Relaxed structures: amorphous SiO2/HfO2 with an oxide layer of 50% Ho and 50% Mo

Each slab has the added oxide between SiO2 below and HfO2 above. Learned potentials melted, quenched and relaxed it. DFT then relaxed only its middle, for up to 12 steps.

A slab (Hf24Ho4Mo4O114Si24), relaxed in r2SCAN:
170
Lattice="10.5 0 0 0 10.5 0 0 0 30" pbc="T T F"
O 8.124 0.929 5.232
O 9.106 3.44 5.432
O 7.974 6.078 5.376
O 7.489 8.835 5.449
O 5.513 0.102 5.545
O 0.269 1.223 5.504
Si 9.298 1.867 5.87
Si 7.098 10.354 5.894
O 2.879 0.58 6.044
O 4.642 2.486 6.137
Si 7.268 7.373 6.129
Si 8.251 4.642 6.154
O 5.643 7.14 6.169
O 1.047 9.253 6.308
Si 1.318 0.357 6.424
Si 4.408 0.924 6.428
O 6.774 4.021 6.354
O 4.247 4.987 6.391
O 2.831 7.26 6.488
Si 5.257 3.793 6.823
Si 4.265 6.544 6.811
Si 1.547 7.996 7.215
O 7.22 0.104 7.505
O 9.171 1.807 7.49
O 9.016 5.047 7.543
O 0.276 7.023 7.497
O 8.074 7.434 7.563
O 4.71 0.629 8.018
O 1.049 0.831 7.961
Si 9.333 6.546 8.117
O 5.75 8.758 8.322
O 5.366 3.629 8.435
O 4.401 6.579 8.433
Si 10.263 1.562 8.642
O 2.059 8.61 8.622
Si 6.03 10.327 8.559
O 2.837 3.448 8.995
O 0.245 2.961 9.286
Si 5.018 7.757 9.359
Si 4.328 3.304 9.647
O 9.227 6.656 9.721
O 9.774 0.59 9.82
Si 1.535 3.636 9.942
O 6.428 0.217 10.073
O 1.254 5.205 10.177
Si 2.408 8.75 10.19
O 4.028 8.738 10.211
O 4.419 1.812 10.328
O 6.029 7.055 10.38
O 1.628 10.058 10.753
O 4.611 4.264 10.932
O 9.844 8.835 11.037
Si 0.026 10.28 11.003
O 2.03 7.484 11.107
Si 5.546 1.024 11.167
Si 9.332 7.334 11.186
O 1.909 2.987 11.4
Si 1.338 6.106 11.525
O 6.433 2.286 11.858
Si 6.518 6.763 11.869
O 6.794 5.147 12.031
O 7.966 7.441 12.049
O 10.352 6.443 12.055
O 5.101 0.131 12.397
O 10.229 0.563 12.376
O 9.526 3.319 12.358
Mo 5.688 3.79 12.539
O 2.132 5.293 12.672
Si 2.364 3.694 12.807
O 5.438 7.146 12.974
O 3.911 3.438 13.257
Mo 10.271 2.174 13.352
O 1.399 2.975 13.892
Si 5.58 0.001 13.997
O 7.161 10.255 14.078
O 6.138 3.777 14.207
O 1.343 10.478 14.406
Si 5.389 7.643 14.547
O 4.84 9.155 14.555
O 9.285 2.042 14.707
O 5.02 1.273 14.78
O 10.38 7.694 15.009
Ho 8.536 9.014 15.104
O 6.892 7.474 15.156
O 4.421 6.711 15.402
Hf 4.551 2.893 15.855
O 2.933 3.973 16.14
Mo 1.084 10.416 16.099
O 9.435 5.38 16.273
O 9.8 10.316 16.3
O 1.665 6.163 16.511
Mo 10.49 6.77 16.517
O 1.793 1.398 16.72
O 5.507 4.537 16.738
Ho 7.312 5.938 16.798
O 1.873 8.96 16.849
Hf 3.639 5.721 16.918
O 8.81 7.837 17.024
O 4.349 2.147 17.602
Ho 1.922 3.066 18.2
O 3.801 7.219 18.449
O 0.315 7.279 18.419
O 6.736 7.08 18.494
O 0.011 1.978 18.65
O 7.474 2.065 18.717
O 0.227 4.545 18.744
O 3.61 4.631 18.708
O 7.565 4.69 18.663
Ho 5.666 3.367 18.844
O 7.238 9.663 18.812
O 3.82 9.776 18.834
O 0.299 9.774 18.867
Hf 2.066 8.652 18.954
Hf 9.071 8.657 18.965
Hf 9.072 3.246 19.229
Hf 5.469 8.538 19.179
O 2.212 1.81 19.981
Hf 7.291 0.725 20.248
Hf 0.329 5.858 20.229
O 8.961 7.126 20.216
Hf 3.802 0.671 20.331
Hf 0.31 0.774 20.259
O 5.448 1.792 20.332
Hf 3.679 5.895 20.304
Hf 7.201 5.972 20.271
O 2.003 7.159 20.32
O 5.415 7.176 20.618
O 9.047 1.894 20.723
O 5.552 4.659 20.668
O 2.035 9.853 20.728
O 9.023 9.886 20.683
O 9.026 4.648 20.779
O 2.002 4.696 20.803
O 5.565 9.826 20.773
O 0.273 0.523 22.402
O 3.773 0.53 22.399
O 7.273 0.53 22.401
O 0.277 5.773 22.406
O 3.773 5.781 22.403
O 7.272 5.783 22.406
O 0.275 3.247 22.596
O 3.774 3.255 22.599
O 7.277 3.256 22.594
O 0.273 8.497 22.587
O 3.774 8.504 22.601
O 7.273 8.504 22.599
Hf 2.023 4.369 22.889
Hf 5.525 4.373 22.884
Hf 9.027 4.371 22.887
Hf 2.022 9.617 22.88
Hf 5.523 9.621 22.886
Hf 9.024 9.62 22.881
Hf 0.273 1.78 23.987
Hf 3.772 1.782 23.985
Hf 7.274 1.786 23.983
Hf 0.274 7.035 23.985
Hf 3.773 7.032 23.99
Hf 7.273 7.036 23.99
O 2.022 0.487 24.352
O 5.521 0.492 24.355
O 9.022 0.49 24.354
O 2.021 2.929 24.417
O 5.526 2.933 24.409
O 9.024 2.932 24.414
O 2.026 5.74 24.36
O 5.522 5.742 24.358
O 9.024 5.742 24.359
O 2.018 8.182 24.411
O 5.524 8.184 24.418
O 9.027 8.184 24.41

A slab (Hf24Ho4Mo4O114Si24), relaxed in r2SCAN:
170
Lattice="10.5 0 0 0 10.5 0 0 0 30" pbc="T T F"
O 4.651 5.591 5.224
O 7.371 4.934 5.252
O 6.246 7.569 5.439
O 1.428 1.684 5.499
O 9.384 2.866 5.494
O 2.756 3.813 5.46
Si 6.162 5.963 5.741
O 9.777 0.232 5.764
O 4.251 1.66 5.926
Si 3.29 5.213 6.043
Si 10.389 1.69 6.068
Si 2.782 2.344 6.148
O 6.855 2.518 6.104
Si 8.045 3.649 6.08
O 2.093 6.323 6.055
O 6.211 10.37 6.065
O 8.3 8.687 6.212
O 0.492 8.458 6.402
Si 6.706 8.83 6.385
Si 5.757 1.38 6.539
Si 9.676 9.382 6.647
Si 1.117 7.121 7.094
O 6.214 5.723 7.347
O 8.59 4.231 7.52
O 3.717 4.89 7.573
O 10.267 6.33 7.579
O 10.495 1.789 7.699
O 2.528 2.356 7.767
O 6.161 8.542 7.882
O 5.701 1.542 8.152
O 9.468 9.701 8.218
Si 9.78 4.975 8.346
O 0.676 4.146 8.384
Si 5.046 5.304 8.378
O 2.06 7.514 8.365
Si 1.121 2.605 8.541
O 5.494 4.015 9.219
O 4.875 6.639 9.291
Si 6.073 7.765 9.303
Si 5.588 2.427 9.492
O 7.417 6.937 9.567
Si 9.981 9.421 9.705
Si 2.114 8.301 9.765
O 1.085 9.561 9.789
O 9.346 5.276 9.888
O 3.519 9.055 9.968
O 1.239 2.153 10.078
O 9.749 7.883 10.077
O 4.252 1.972 10.307
O 6.853 2.185 10.473
Si 8.725 6.715 10.458
O 5.915 8.757 10.591
O 9.242 10.411 10.721
O 1.919 7.21 10.954
Si 4.477 9.052 11.274
Si 1.208 2.37 11.664
Si 4.183 1.551 11.867
O 8.622 6.542 12.023
O 4.345 10.466 12.031
Si 6.976 2.289 12.108
O 0.919 3.88 12.15
Si 9.301 0.412 12.255
O 0.019 1.513 12.337
O 4.008 7.921 12.335
O 2.693 2.091 12.396
Si 2.461 7.404 12.489
O 7.854 1.01 12.603
O 7.738 3.597 12.576
O 5.42 2.234 12.659
Ho 9.413 4.751 12.672
O 1.575 8.63 13.074
O 9.707 9.761 13.288
O 2.334 6.092 13.376
Ho 2.149 4.155 14.008
Si 0.457 9.156 14.104
O 6.748 9.266 14.627
O 10.389 4.484 14.703
O 4.141 3.928 14.895
O 10.291 7.804 14.87
O 1.111 10.053 15.236
O 9.159 1.944 15.378
O 4.292 10.35 15.428
O 1.423 2.553 15.807
Mo 10.216 3.125 15.947
Mo 5.641 9.308 15.894
O 5.083 7.535 16.253
Mo 4.472 3.705 16.623
O 2.032 7.147 16.572
Mo 0.317 7.592 16.618
Ho 2.438 0.454 16.651
O 3.983 2.066 16.939
O 6.154 4.101 16.989
O 10.049 6.244 17.341
O 3.359 4.942 17.365
O 6.485 9.839 17.374
O 10.424 9.05 17.535
O 9.734 3.573 17.593
Hf 3.816 7.26 17.682
O 3.162 9.182 17.65
O 1.766 0.73 18.981
O 4.718 3.317 19.206
O 1.499 3.42 19.214
Ho 6.54 4.574 19.218
O 4.709 5.977 19.165
O 4.902 8.411 19.183
O 8.339 8.407 19.24
O 8.402 0.46 19.298
O 1.554 5.988 19.275
O 4.925 0.479 19.41
Hf 10.354 4.704 19.371
O 8.481 5.547 19.355
Hf 6.663 9.718 19.514
O 1.385 8.747 19.611
Hf 10.004 9.55 19.594
Hf 3.135 4.491 19.676
Hf 3.206 9.744 19.683
O 6.846 2.91 20.548
O 9.944 3.007 20.5
Hf 1.436 1.882 20.636
Hf 8.427 1.729 20.85
Hf 4.936 1.922 20.76
Hf 8.341 7.012 20.785
Hf 4.955 7.139 20.88
Hf 1.418 7.208 20.903
O 6.646 8.282 21.032
O 3.132 3.002 21.094
O 10.027 8.192 21.096
O 3.251 8.262 21.128
O 10.271 0.476 21.173
O 6.574 5.731 21.211
O 10.276 5.69 21.218
O 3.092 0.53 21.279
O 6.679 0.459 21.276
O 3.19 5.728 21.307
O 1.421 1.617 22.937
O 4.915 1.616 22.931
O 8.424 1.619 22.929
O 1.421 6.866 22.934
O 4.919 6.867 22.933
O 8.422 6.87 22.931
O 1.419 4.344 23.127
O 4.916 4.345 23.122
O 8.418 4.347 23.124
O 1.422 9.592 23.125
O 4.917 9.595 23.129
O 8.421 9.599 23.125
Hf 3.169 0.213 23.422
Hf 6.669 0.212 23.416
Hf 10.172 0.215 23.418
Hf 3.168 5.464 23.418
Hf 6.668 5.464 23.417
Hf 10.168 5.463 23.417
Hf 1.419 2.879 24.519
Hf 4.917 2.878 24.512
Hf 8.419 2.877 24.512
Hf 1.419 8.128 24.517
Hf 4.919 8.127 24.517
Hf 8.42 8.13 24.513
O 3.17 1.59 24.891
O 6.67 1.589 24.882
O 10.169 1.589 24.889
O 3.169 4.031 24.945
O 6.666 4.028 24.938
O 10.166 4.03 24.942
O 3.168 6.839 24.889
O 6.67 6.839 24.885
O 10.169 6.84 24.885
O 3.168 9.28 24.949
O 6.669 9.28 24.942
O 10.17 9.282 24.943

A slab (Hf24Ho4Mo4O114Si24), relaxed in r2SCAN:
170
Lattice="10.5 0 0 0 10.5 0 0 0 30" pbc="T T F"
O 0.847 8.879 5.108
O 0.932 1.259 5.324
O 0.265 6.257 5.435
O 2.784 7.264 5.451
Si 1.23 7.497 5.879
O 1.045 3.868 6.029
Si 0.783 10.255 5.96
O 8.918 4.305 6.097
O 5.348 8.243 6.061
O 4.71 5.647 6.188
Si 10.377 4.962 6.342
Si 4.135 7.156 6.308
Si 1.398 2.364 6.453
O 9.794 10.191 6.556
O 8.168 1.87 6.679
O 4.761 0.127 6.845
O 2.973 2.084 6.755
O 6.418 3.913 6.875
O 2.071 10.156 6.978
Si 7.937 3.423 7.052
Si 5.804 9.42 7.129
O 7.31 9.97 7.061
Si 8.584 0.428 7.303
Si 3.33 0.616 7.384
Si 5.347 4.935 7.504
O 1.03 7.616 7.508
O 0.608 2.029 7.834
O 10.328 5.417 7.904
O 3.703 7.353 7.866
O 4.253 4.157 8.413
O 5.888 6.121 8.526
O 8.192 3.64 8.626
O 5.713 8.797 8.633
Si 0.256 6.779 8.673
O 9.165 0.664 8.825
Si 4.938 7.411 8.923
O 3.46 0.611 8.992
Si 10.418 1.568 9.239
O 9.457 7.442 9.423
Si 3.928 3.68 9.904
O 1.369 6.717 9.884
O 1.03 0.704 10.017
O 2.576 2.799 10.009
Si 2.562 1.199 10.166
Si 8.616 3.693 10.215
O 9.88 2.67 10.281
O 9.292 5.129 10.524
O 4.558 7.428 10.498
O 5.165 2.907 10.558
O 3.614 5.03 10.695
Si 9.15 6.682 10.839
O 7.658 6.98 11.434
Si 1.371 7.305 11.404
O 7.593 3.507 11.47
Si 4.086 6.276 11.547
O 1.537 8.909 11.525
O 3.088 0.56 11.556
O 10.343 7.003 11.935
O 2.671 6.758 12.238
Hf 5.713 3.304 12.415
Si 2.061 10.149 12.382
O 5.305 5.825 12.556
O 3.694 3.185 12.741
O 0.855 0.575 12.899
O 0.991 3.721 13.047
O 6.212 1.564 13.194
Mo 7.232 6.84 13.276
O 8.777 1.005 13.364
Si 2.483 3.668 13.615
O 8.279 8.076 13.72
O 2.886 9.622 13.714
O 8.023 5.385 13.865
Si 10.237 0.709 14.033
Ho 9.681 3.733 14.076
Si 7.381 1.183 14.213
O 5.943 7.414 14.546
O 5.511 3.888 14.59
O 2.767 4.947 14.585
O 10.289 9.657 14.704
O 10.408 1.937 15.024
O 2.43 2.6 15.076
O 7.143 10.385 15.111
O 7.623 2.583 15.167
Ho 4.604 5.766 15.452
Mo 3.064 9.266 15.498
O 0.4 4.702 15.743
O 3.028 7.554 15.675
Si 6.184 3.135 15.875
O 4.64 9.796 16.088
Hf 6.535 8.795 16.153
Mo 1.815 3.77 16.291
O 8.55 8.281 16.412
O 1.775 9.991 16.428
Mo 10.053 9.201 16.455
O 5.631 1.893 16.721
O 6.03 4.411 16.945
O 9.714 0.275 17.07
O 3.226 4.562 17.081
O 5.551 7.195 17.062
O 0.531 7.955 17.371
O 0.923 3.047 17.733
O 6.596 9.351 18.09
Ho 5.371 0.827 18.552
Hf 4.957 4.287 18.671
O 3.793 2.533 18.821
O 8.977 2.596 18.925
O 3.92 6.17 18.913
O 4.147 9.375 18.942
Ho 10.486 1.001 19.035
O 9.159 5.984 18.96
Hf 5.395 7.717 18.971
Hf 10.282 4.154 19.225
O 9.627 9.36 19.161
Hf 0.051 7.5 19.298
O 1.137 5.661 19.542
O 6.221 2.986 19.594
O 6.262 5.664 19.572
O 1.853 0.522 19.89
O 6.901 0.558 20.171
O 0.911 2.961 20.302
O 6.897 7.945 20.394
O 1.664 8.004 20.354
Hf 2.808 2.346 20.502
Hf 7.813 2.355 20.52
Hf 7.893 6.11 20.535
Hf 2.835 6.154 20.521
Hf 3.012 9.541 20.53
Hf 8.129 9.532 20.479
O 3.727 4.279 20.897
O 9.308 0.785 21.003
O 8.963 4.267 20.953
O 9.343 7.644 21.038
O 4.14 7.726 21.032
O 4.091 0.77 21.061
O 2.83 2.505 22.661
O 8.077 2.503 22.657
O 2.825 5.996 22.663
O 8.075 5.996 22.665
O 2.829 9.495 22.664
O 8.077 9.493 22.663
O 0.103 2.499 22.858
O 5.354 2.498 22.853
O 0.1 5.998 22.866
O 5.352 5.997 22.86
O 0.103 9.495 22.861
O 5.353 9.496 22.858
Hf 4.241 0.748 23.147
Hf 9.491 0.748 23.144
Hf 4.237 4.247 23.146
Hf 9.488 4.247 23.15
Hf 4.238 7.745 23.147
Hf 9.488 7.747 23.153
Hf 1.575 2.498 24.245
Hf 6.825 2.498 24.241
Hf 1.574 5.996 24.25
Hf 6.823 5.996 24.248
Hf 1.574 9.496 24.248
Hf 6.823 9.496 24.246
O 2.868 0.749 24.616
O 8.117 0.75 24.611
O 2.866 4.247 24.619
O 8.117 4.246 24.622
O 2.865 7.746 24.618
O 8.115 7.747 24.623
O 0.428 0.748 24.671
O 5.678 0.749 24.671
O 0.425 4.246 24.677
O 5.675 4.246 24.671
O 0.425 7.749 24.681
O 5.675 7.748 24.674
